Relaxed surfaces of Na6Sn2B4SO16 (Fd-3)

Miller indices refer to the conventional cell with roughly a = 14.2 Å. A slab's termination, or an adsorbate's site, needn't be the most stable one. Unless it was free, the lattice is the bulk crystal's, which may come from another functional.

A (311) slab (24 B, 36 Na, 96 O, 6 S and 12 Sn atoms), relaxed in r2SCAN with the first 65 atoms held:
174
Lattice="9.9259 0 0 -4.9629 16.4602 0 0 0 27.5752" pbc="T T F"
O 1.268 13.85 11.513
O 3.695 13.85 11.513
Na 0.357 16.137 11.642
Na 4.606 16.137 11.642
B 0.68 2.788 11.7
B 4.283 2.788 11.7
O -0.084 7.679 11.803
O -2.977 16.281 11.978
O 0.779 4.098 12.108
O 5.047 8.575 12.226
Sn 2.481 5.237 12.324
Na 7.444 8.015 12.252
O -0.084 1.9 12.422
Na 7.444 2.46 12.396
O 4.184 6.377 12.539
O 2.977 10.654 12.669
O 5.047 2.796 12.844
B 0.68 7.687 12.947
B 4.283 7.687 12.947
Na -0.357 10.798 13.005
Na 5.32 10.798 13.005
O -3.695 13.085 13.135
O -1.268 13.085 13.135
B 2.481 0.071 13.237
O 1.275 6.526 13.384
O 3.84 0.081 13.451
Na 2.481 12.935 13.454
O 6.581 0.579 13.555
O 7.444 6.002 13.675
O 0.779 8.835 13.698
S -2.481 12.719 13.911
O 3.84 16.293 13.977
Na -0.357 4.812 14.063
Na 5.32 4.812 14.063
O 3.688 8.088 14.121
B 2.481 16.122 14.106
O 2.977 4.462 14.166
O -2.481 11.255 14.17
O 1.618 0.23 14.296
Sn 0 1.496 14.44
Sn 4.963 1.496 14.44
Sn 2.481 9.726 14.44
O 8.308 2.763 14.584
O 7.444 8.198 14.71
O 1.986 14.991 14.714
B 2.481 3.331 14.774
O 1.275 11.365 14.759
Na -0.357 14.641 14.817
Na 5.32 14.641 14.817
O 1.123 3.16 14.903
S 7.444 6.734 14.969
O 4.184 10.618 15.182
O -2.481 13.451 15.205
O 3.345 2.413 15.325
O 6.086 2.912 15.429
Na 2.481 6.518 15.426
O 3.688 12.927 15.496
B 7.444 2.921 15.643
O -1.268 6.368 15.745
O 6.231 6.368 15.745
Na -0.357 8.655 15.875
Na 5.32 8.655 15.875
B 0.68 11.766 15.933
B 4.283 11.766 15.933
O 4.879 0.197 16.036
Na -1.09 10.468 7.015
O -3.142 11.5 7.565
O 4.34 15.922 7.699
O -0.883 13.775 7.83
Na 2.305 15.259 7.862
B 6.275 10.289 8.01
O -2.687 9.27 8.098
Na 2.45 9.809 8.215
O 4.979 10.052 8.344
O 2.904 1.621 8.434
O 0.3 15.832 8.423
Sn -2.621 13.21 8.547
O 5.53 13.994 8.529
O 0.291 10.389 8.62
B -0.691 15.008 8.582
B 5.175 15.421 8.572
Na 5.179 1.639 8.744
Na -0.475 1.593 8.772
O 6.154 3.955 8.935
O 8.619 3.95 8.908
B -2.471 8.256 9.06
O -1.227 7.754 9.2
Na 2.543 3.724 9.251
O 1.611 8.055 9.401
O 2.46 13.535 9.449
Na 4.379 12.254 9.637
O -1.719 15.11 9.563
S 7.396 3.64 9.677
O -4.268 16.131 9.661
O 3.833 7.4 9.811
Na 0.395 12.313 9.762
B 2.482 7.155 9.913
O 6.463 7.871 9.905
Sn 2.417 0.709 10.048
O 7.397 2.184 10.017
Sn 0.024 9.111 10.091
Sn 4.88 9.078 10.216
O -2.07 12.221 10.22
Na -0.403 5.746 10.313
Na 5.348 5.683 10.404
O 3.251 10.299 10.356
O 1.22 2.365 10.532
O 2.038 5.969 10.462
O 2.492 15.714 10.576
O 6.026 10.789 10.743
B -2.537 10.971 10.672
S 2.482 14.256 10.75
O 4.131 1.595 11.028
O 7.409 4.439 10.951
O -1.662 10.018 11.103
O 3.707 3.958 11.28
O 1.066 10.436 11.318
B 2.412 10.437 11.431
Na -2.574 14.154 11.419
O 2.062 8.88 16.325
Na 2.473 0.508 16.441
O 0.781 13.027 16.419
O -0.012 1.111 16.472
Na -2.417 11.591 16.473
O -0.174 10.868 16.628
Sn 2.425 14.248 16.569
O 7.959 3.304 16.883
Na 4.552 3.601 16.956
O 5.138 11.749 17.048
O 4.072 15.413 16.962
B 5.525 0.143 17.24
B 9.075 0.33 17.199
Na 0.479 3.258 17.187
O 3.649 5.708 17.302
O 1.23 5.679 17.49
B 2.51 9.115 17.583
Na 7.576 5.606 17.668
O 1.188 15.454 17.669
O 3.888 9.188 17.85
O -2.481 15.021 17.925
O 5.488 1.256 18.081
Na 5.484 13.842 18.081
O 8.31 0.827 18.244
S 2.501 5.301 18.164
O 2.533 3.821 18.321
O 2.989 13.345 18.412
Sn 7.091 2.429 18.472
O 6.806 7.551 18.599
O 1.617 9.269 18.634
Sn 0.068 10.539 18.589
B -2.455 8.649 18.731
O -1.08 8.854 18.673
Sn 4.688 10.764 18.742
Na -0.436 14.034 18.747
O 2.243 0.81 18.788
O 5.896 3.89 18.918
O 6.705 9.912 18.924
Na 5.117 6.111 19.135
B 2.395 12.333 19.118
O -1.522 11.643 19.213
O 1.031 12.181 19.189
S -2.735 15.839 19.177
Na 0.493 7.098 19.255
B -2.784 11.228 19.333
Na 3.847 2.254 19.434
O 2.621 5.982 19.467
Na 3.563 15.464 19.514
O 6.062 11.985 19.621
O -4.079 15.464 19.684
O 3.174 11.408 19.788
O -0.952 5.447 19.858
O 8.461 2.988 20.005
B -1.213 4.241 19.996
O -1.668 15.545 20.139

A (100) slab (16 B, 24 Na, 64 O, 4 S and 8 Sn atoms), relaxed in r2SCAN:
116
Lattice="9.9259 0 0 0 9.9259 0 0 0 28.8573" pbc="T T F"
Na 8.192 2.897 6.944
O 6.389 1.585 7.194
O 3.751 9.199 7.432
O 0.419 2.366 7.723
Sn 5.82 9.826 7.839
O 6.596 8.125 7.954
B 3.059 8.364 8.075
O 8.758 4.922 8.243
B 1.522 2.208 8.277
O 6.351 4.713 8.302
Na 1.02 5.395 8.741
O 2.389 7.467 8.673
O 2.68 2.143 8.832
Na 5.193 2.814 8.877
S 7.58 4.772 9.125
Na 5.395 6.686 9.122
Na 8.282 7.955 9.434
O 9.848 9.423 9.485
O 5.255 0.608 9.638
Na 8.786 1.531 9.656
O 7.686 3.521 9.922
O 7.487 5.918 10.07
O 4.265 8.518 10.449
O 1.441 3.983 10.518
O 3.743 5.76 10.462
B 0.721 9.796 10.46
B 4.405 9.895 10.496
O 0.847 1.24 10.79
Sn 2.606 7.381 10.933
Sn 2.528 2.336 10.994
O 4.234 3.491 11.052
O 0.921 6.215 11.062
B 4.338 4.848 11.308
O 1.42 8.932 11.328
O 3.736 0.733 11.417
B 0.85 4.863 11.378
O 7.598 8.57 11.727
O 7.686 1.103 11.751
Na 7.65 4.822 12.11
O 5.129 5.307 12.34
O 0.122 4.417 12.448
Na 5.513 2.051 12.488
Na 5.489 7.695 12.599
Na 9.708 7.668 12.604
S 7.61 9.795 12.566
Na 9.709 2.002 12.765
O 3.147 7.437 12.902
O 2.092 2.298 12.992
Na 2.533 9.816 13.241
O 6.359 9.83 13.377
O 8.785 9.747 13.481
O 6.757 3.685 13.907
B 2.651 6.675 13.939
B 2.63 3.078 13.98
O 8.481 6.07 13.984
O 3.997 3.18 14.09
O 1.291 6.581 14.138
Sn 0.167 4.875 14.446
Sn 5.13 4.875 14.35
O 8.96 3.18 14.706
O 6.254 6.581 14.658
B 7.593 3.078 14.816
O 3.518 6.07 14.812
O 1.794 3.685 14.889
B 7.614 6.675 14.857
O 3.821 9.747 15.314
O 1.396 9.83 15.418
Na 7.497 9.816 15.555
O 7.055 2.297 15.803
O 8.11 7.437 15.894
Na 4.746 2.002 16.03
Na 0.526 7.695 16.198
Na 4.745 7.668 16.192
S 2.646 9.795 16.229
Na 0.549 2.051 16.309
O 5.084 4.417 16.349
O 0.166 5.307 16.455
Na 2.687 4.822 16.687
O 2.723 1.104 17.044
O 2.634 8.571 17.069
O 8.698 0.733 17.379
B 5.813 4.863 17.418
B 9.3 4.848 17.488
O 6.382 8.932 17.467
O 9.196 3.491 17.744
O 5.884 6.215 17.734
Sn 7.49 2.336 17.802
Sn 7.569 7.381 17.863
O 5.809 1.24 18.006
O 6.404 3.983 18.278
O 8.705 5.76 18.334
O 9.227 8.518 18.347
B 5.683 9.795 18.335
B 9.368 9.895 18.3
O 2.522 5.918 18.726
O 2.719 3.521 18.873
Na 3.82 1.53 19.139
O 0.293 0.608 19.157
O 4.884 9.422 19.309
Na 3.318 7.955 19.362
S 2.615 4.771 19.671
Na 0.43 6.687 19.675
Na 0.229 2.814 19.919
O 7.642 2.143 19.964
Na 5.982 5.396 20.055
O 7.351 7.467 20.122
B 6.484 2.207 20.519
O 1.386 4.714 20.495
O 3.794 4.921 20.552
B 8.021 8.364 20.721
O 1.632 8.126 20.842
Sn 0.856 9.827 20.958
O 5.381 2.366 21.074
O 8.713 9.2 21.363
O 1.425 1.585 21.603
Na 3.229 2.897 21.852

A (311) slab (24 B, 36 Na, 96 O, 6 S and 12 Sn atoms), relaxed in r2SCAN with the first 87 atoms held:
174
Lattice="9.9259 0 0 -4.9629 16.4602 0 0 0 29.6594" pbc="T T F"
O 6.949 7.302 11.642
O 5.742 11.58 11.772
Na 2.481 15.497 11.916
O 0.084 16.057 11.889
Sn -2.481 12.719 11.988
O 4.879 9.382 12.086
Na 2.481 9.942 12.06
O -0.779 13.859 12.203
O 2.977 1.676 12.333
O 0.084 10.278 12.508
B -4.283 15.169 12.611
B -0.68 15.169 12.611
Na -0.357 1.819 12.669
Na 5.32 1.819 12.669
O 6.231 4.107 12.798
O 8.658 4.107 12.798
B 7.444 7.553 12.901
O -3.688 14.008 13.048
Na 2.481 3.956 13.118
O -1.123 7.563 13.115
O 1.618 8.061 13.219
O 2.481 13.484 13.339
O -4.184 16.317 13.362
S 7.444 3.741 13.575
O 3.84 7.315 13.641
Na 0.357 12.294 13.727
Na 4.606 12.294 13.727
O 7.444 2.277 13.834
B 2.481 7.144 13.77
O -1.986 11.944 13.83
O -1.275 15.57 13.785
O 6.581 7.712 13.96
Sn 2.481 0.748 14.104
Sn 0 8.978 14.104
Sn 4.963 8.978 14.104
O 3.345 10.245 14.248
O 1.275 2.386 14.423
O 1.986 6.013 14.377
B -2.481 10.813 14.438
O 2.481 15.68 14.374
Na -0.357 5.662 14.481
Na 5.32 5.662 14.481
O 6.086 10.642 14.567
S 2.481 14.216 14.633
O 4.184 1.64 14.846
O 7.444 4.473 14.869
O -1.618 9.895 14.989
O 1.123 10.394 15.093
Na -2.481 14 15.09
O 3.688 3.948 15.16
B 2.481 10.403 15.307
O 1.268 13.85 15.409
O 3.695 13.85 15.409
Na 0.357 16.137 15.539
Na 4.606 16.137 15.539
B 0.68 2.788 15.597
B 4.283 2.788 15.597
O -0.084 7.679 15.699
O -2.977 16.281 15.875
O 0.779 4.098 16.004
Na 7.444 8.015 16.148
O 5.047 8.575 16.122
Sn 2.481 5.237 16.22
O -0.084 1.9 16.318
Na 7.444 2.46 16.292
O 4.184 6.377 16.436
O 2.977 10.654 16.565
O 5.047 2.796 16.741
B 0.68 7.687 16.844
B 4.283 7.687 16.844
Na -0.357 10.798 16.901
Na 5.32 10.798 16.901
O -3.695 13.085 17.031
O -1.268 13.085 17.031
B 2.481 0.071 17.133
O 3.84 0.081 17.348
O 1.275 6.526 17.281
Na 2.481 12.935 17.35
O 6.581 0.579 17.451
O 7.444 6.002 17.571
O 0.779 8.835 17.595
S -2.481 12.719 17.807
O 3.84 16.293 17.874
Na -0.357 4.812 17.96
Na 5.32 4.812 17.96
O 3.688 8.088 18.017
B 2.481 16.122 18.003
Na 3.008 0.337 7.85
O 6.205 0.161 8.17
O 1.484 11.566 8.541
O 3.635 16.036 8.457
B 2.288 15.904 8.752
O 3.883 11.547 9.002
Na 6.155 11.68 8.993
O -3.455 15.639 8.998
O 2.563 4.266 9.221
O -1.179 15.011 9.302
S 2.524 11.152 9.479
B -2.518 14.746 9.539
Na 4.731 3.303 9.723
Sn -2.426 8.254 9.826
O 2.476 9.7 9.772
O 1.859 15.132 9.834
O 7.914 3.239 9.878
Na 0.253 3.482 9.872
Sn 0.197 16.444 9.945
O 3.485 1.259 9.983
O 2.75 6.587 10
Na 0.342 13.051 10.029
Sn 4.895 16.458 9.955
O 6.268 9.838 10.216
O -2.971 13.616 10.162
B 7.498 2.064 10.335
S 2.615 5.173 10.391
O 6.145 1.732 10.496
O -0.779 9.154 10.598
O 1.205 1.449 10.707
Na 1.071 7.905 10.749
Na 4.198 13.103 10.699
O 8.399 1.07 10.831
O 2.307 11.883 10.791
O -1.306 11.449 10.939
B 2.574 1.432 11.019
Na 7.509 5.089 11.053
O 3.808 4.81 11.227
O 1.378 4.986 11.201
Na 4.574 7.207 11.374
B -0.687 10.296 11.36
B 5.649 10.252 11.364
O 4.818 15.15 11.485
O -2.484 11.245 18.043
O 2.956 4.448 18.082
O 1.617 0.232 18.187
Sn 2.501 9.778 18.301
Sn -0.002 1.489 18.355
Sn 4.97 1.477 18.354
O 8.305 2.744 18.488
O -2.463 8.247 18.56
O 1.276 11.542 18.569
Na -0.398 14.585 18.565
O 1.966 14.943 18.558
B 2.466 3.29 18.677
O 1.107 3.15 18.854
S 7.452 6.765 18.866
Na 5.395 14.659 18.928
O 4.227 10.665 18.967
Na 2.75 6.425 19.139
O -2.459 13.479 19.071
O 3.317 2.347 19.159
O 6.089 2.775 19.425
O 3.812 12.99 19.375
B 7.451 3.031 19.553
O 6.25 6.418 19.625
O -1.2 6.486 19.577
Na -0.328 8.668 19.63
Na 6.295 9.908 19.695
O 4.836 0.026 19.823
B 4.408 11.798 19.772
B 1.438 11.336 19.928
O 1.65 9.959 20.206
O 0.124 0.852 20.341
Na 2.566 0.561 20.391
Sn 2.418 14.113 20.379
O 7.879 3.572 20.697
O 5.253 11.67 20.781
O 1.522 12.357 20.829
O 3.969 15.276 20.863
B 9.001 0.189 21.025
B 0.281 16.207 21.128
O 1.014 15.086 21.4
Na -0.241 2.775 21.502
O 8.195 0.922 21.789
Na 6.348 2.221 21.838
O 4.757 0.595 22.045

A (111) slab (16 B, 24 Na, 64 O, 4 S and 8 Sn atoms), relaxed in r2SCAN with the first 55 atoms held:
116
Lattice="9.9259 0 0 -4.9629 8.5961 0 0 0 30.5114" pbc="T T F"
O 3.345 1.031 12.211
O -0.779 5.184 12.211
O 4.879 6.679 12.211
O 8.308 0.362 12.684
O 6.086 1.22 12.684
B 7.444 1.433 12.656
O 7.94 2.716 12.684
Na 0.357 3.072 12.767
Na 4.606 3.072 12.767
Na 2.481 6.751 12.767
O 1.123 0.745 13.02
O 2.481 4.298 13.015
O 6.238 4.898 13.02
O 0.084 7.251 13.02
B 2.481 0.648 13.211
B -0.68 6.123 13.211
B 5.643 6.123 13.211
O 2.977 0.247 14.43
O -1.275 5.895 14.43
O 5.742 6.753 14.43
S 2.481 4.298 14.501
Na 5.32 0.206 14.793
Na 9.569 0.206 14.793
Na 7.444 3.886 14.793
O 1.268 3.597 14.997
O 3.695 3.597 14.997
O 2.481 5.7 14.997
Sn -2.481 7.163 15.514
O 7.444 0.031 16.032
O 6.231 2.134 16.032
O 8.658 2.134 16.032
Na 2.481 1.845 16.236
Na 0.357 5.524 16.236
Na 4.606 5.524 16.236
S 7.444 1.433 16.528
O -2.977 5.484 16.599
O -0.779 7.574 16.599
O -3.688 8.432 16.599
B -2.481 5.083 17.818
B -4.283 8.204 17.818
B -0.68 8.204 17.818
O 3.688 0.833 18.009
O 7.444 1.433 18.014
O -1.123 4.985 18.009
O 4.879 7.076 18.009
Na -0.357 2.659 18.262
Na 5.32 2.659 18.262
O 1.986 3.015 18.345
O 3.84 4.511 18.345
O 1.618 5.368 18.345
Na 2.481 7.576 18.262
B 2.481 4.298 18.373
O 0.779 0.547 18.818
O 6.581 4.699 18.818
O 0.084 7.648 18.818
Sn 7.444 1.433 7.307
O 2.309 2.896 8.134
O 3.781 4.85 8.134
O 1.354 5.148 8.134
Na 1.081 0.931 8.334
Na 6.098 4.769 8.334
Na 0.266 7.195 8.334
O -0.847 1.917 8.444
O 6.208 2.606 8.444
O 2.084 8.371 8.444
S 2.481 4.298 8.575
B 5.627 2.417 9.67
B -0.72 2.515 9.67
B 2.538 7.962 9.67
O 4.871 1.305 9.918
O -1.305 3.725 9.918
O 3.879 7.864 9.918
O 2.481 4.298 10.086
O -3.057 5.911 10.235
O -1.109 7.291 10.235
O -3.278 8.288 10.235
B -2.481 7.163 10.261
Na 2.596 2.015 10.372
Na 0.447 5.34 10.372
Na 4.401 5.539 10.372
O 0.105 1.924 10.626
O 5.726 3.427 10.626
O 1.613 7.543 10.626
Sn 0.01 0.017 11.447
Sn 7.425 4.298 11.447
Sn 0.01 8.579 11.447
Sn 2.476 1.423 19.577
Sn -0.006 5.74 19.577
Sn 4.974 5.731 19.577
O 4.186 2.287 20.305
O -0.112 3.828 20.305
O 3.371 6.779 20.305
B -2.481 7.163 20.74
O -1.629 6.091 20.761
O -3.837 6.961 20.761
O -1.979 8.438 20.761
Na 5.309 0.223 20.969
Na 9.559 0.188 20.969
Na 7.465 3.886 20.969
O 1.242 2.041 21.097
O 5.056 4.353 21.097
O 1.147 6.5 21.097
O 7.444 1.433 21.189
B 0.582 3.24 21.345
B 4.347 3.182 21.345
B 2.515 6.472 21.345
O 3.918 2.939 22.588
O 0.586 3.733 22.588
O 2.94 6.222 22.588
S 7.444 1.433 22.693
O 6.334 0.575 23.159
O 8.742 0.9 23.159
Na 2.007 2.038 23.199
O 7.257 2.823 23.159
Na 4.676 5.018 23.199
Na 0.761 5.839 23.199

A (110) slab (24 B, 36 Na, 96 O, 6 S and 12 Sn atoms), relaxed in r2SCAN with the first 76 atoms held:
174
Lattice="9.9259 0 0 0 14.0373 0 0 0 29.8608" pbc="T T F"
O 5.047 5.021 11.661
O 0.084 9.016 11.661
O 3.688 3.1 12.03
O 8.651 10.938 12.03
O 7.444 2.613 12.38
O 8.308 6.609 12.373
O 3.345 7.428 12.373
O 2.481 11.424 12.38
O 0.779 3.8 12.525
O 5.742 10.237 12.525
O 1.123 6.728 12.868
O 6.086 7.309 12.868
B 2.481 6.538 12.968
B 7.444 7.499 12.968
Na 5.32 1.755 13.29
Na 9.569 1.755 13.29
Na 0.357 12.283 13.29
Na 4.606 12.283 13.29
O 1.986 1.512 13.563
Sn 2.481 3.509 13.648
Sn 7.444 10.528 13.648
O 6.949 12.525 13.563
O 2.977 5.507 13.732
O 7.94 8.531 13.732
Na 5.32 5.264 14.005
Na 9.569 5.264 14.005
Na 0.357 8.773 14.005
Na 4.606 8.773 14.005
B 2.481 0.481 14.327
B 7.444 13.557 14.327
O 3.84 0.291 14.427
O 8.803 13.747 14.427
O 4.184 3.219 14.77
O 9.147 10.819 14.77
O 6.581 0.41 14.922
O 7.444 4.406 14.915
O 2.481 9.632 14.915
O 1.618 13.628 14.922
O 1.275 3.919 15.266
O 6.238 10.118 15.266
O 9.842 1.997 15.634
O 4.879 12.04 15.634
Sn 0 0 16.129
Sn 4.963 0 16.129
Na 7.444 2.26 16.129
B 0.68 3.029 16.129
B 4.283 3.029 16.129
S 7.444 5.264 16.129
Na 2.481 5.769 16.129
O 6.231 6.122 16.129
O 8.658 6.122 16.129
O 1.268 7.915 16.129
O 3.695 7.915 16.129
Na 7.444 8.268 16.129
S 2.481 8.773 16.129
B 5.643 11.009 16.129
B 9.246 11.009 16.129
Na 2.481 11.777 16.129
O 5.047 1.997 16.624
O 0.084 12.04 16.624
O 3.688 3.919 16.993
O 8.651 10.118 16.993
O 8.308 0.41 17.336
O 7.444 4.406 17.343
O 2.481 9.632 17.343
O 3.345 13.628 17.336
O 0.779 3.219 17.488
O 5.742 10.819 17.488
O 1.123 0.291 17.831
O 6.086 13.747 17.831
B 2.481 0.481 17.931
B 7.444 13.557 17.931
Na 5.32 5.264 18.253
Na 9.569 5.264 18.253
Na 0.357 8.773 18.253
Na 4.606 8.773 18.253
O 0.949 2.528 7.707
O 5.912 11.51 7.707
O 0.828 0.11 8
O 5.791 13.928 8
B 1.469 1.261 8.08
B 6.432 12.776 8.08
Na 8.561 0.773 8.426
Na 3.598 13.264 8.426
O 1.886 5.47 8.545
O 6.849 8.568 8.545
Na 9.635 4.227 8.645
Na 5.313 5.302 8.582
Na 0.35 8.735 8.582
Na 4.672 9.81 8.645
O 2.78 1.388 8.664
Sn 2.564 3.485 8.678
Sn 7.527 10.553 8.678
O 7.743 12.65 8.664
Na 5.155 1.563 9.248
Na 0.192 12.474 9.248
B 2.42 6.47 9.341
B 7.383 7.567 9.341
O 3.773 6.591 9.511
O 8.736 7.446 9.511
O 4.346 3.669 9.807
O 9.309 10.368 9.807
O 7.464 2.642 9.925
O 6.541 6.63 9.913
O 1.578 7.407 9.913
O 2.501 11.395 9.925
O 1.393 3.253 10.315
O 6.356 10.785 10.315
O 9.785 5.028 10.709
O 4.822 9.009 10.709
O 8.65 0.895 11.122
O 3.687 13.143 11.122
O 6.232 0.935 11.155
Na 2.303 1.252 11.208
S 7.459 1.773 11.152
B 4.332 3.947 11.181
B 0.708 4.041 11.191
Sn 4.936 7.021 11.181
Sn 9.899 7.016 11.181
B 5.671 9.997 11.191
B 9.295 10.09 11.181
S 2.496 12.265 11.152
Na 7.266 12.786 11.208
O 1.269 13.103 11.155
Na 7.423 4.76 11.355
Na 2.46 9.277 11.355
O 1.933 5.594 18.468
O 6.896 8.443 18.468
Sn 2.48 3.532 18.627
Sn 7.443 10.506 18.627
O 2.95 1.542 18.687
O 7.913 12.495 18.687
Na 9.598 1.794 18.999
Na 4.635 12.243 18.999
B 2.481 6.603 19.21
O 3.858 6.8 19.225
O 8.821 7.237 19.225
B 7.444 7.434 19.21
Na 5.251 1.631 19.262
Na 0.288 12.406 19.262
O 7.473 2.402 19.741
O 2.51 11.636 19.741
O 6.662 6.473 19.819
O 1.699 7.564 19.819
O 4.025 3.996 19.854
O 8.988 10.041 19.854
O 1.142 3.383 20.197
O 6.105 10.655 20.197
O 8.737 0.665 20.858
B 1.203 4.539 20.937
Sn 5.015 6.822 20.866
Sn 0.052 7.215 20.866
B 6.166 9.498 20.937
O 3.774 13.372 20.858
S 7.629 1.641 21.016
S 2.666 12.396 21.016
O 0.033 5.283 21.115
O 4.996 8.754 21.115
O 6.356 0.891 21.256
Na 2.377 1.3 21.266
B 3.663 4.281 21.278
B 8.626 9.756 21.278
Na 7.34 12.737 21.266
O 1.393 13.146 21.256
O 2.387 5.059 21.374
O 7.35 8.978 21.374
O 4.736 5.212 21.875
O 9.699 8.825 21.875
O 3.668 3.061 21.951
O 8.631 10.976 21.951
O 7.874 2.56 22.136
O 2.911 11.477 22.136
Na 5.776 3.161 22.639
Na 0.813 10.876 22.639
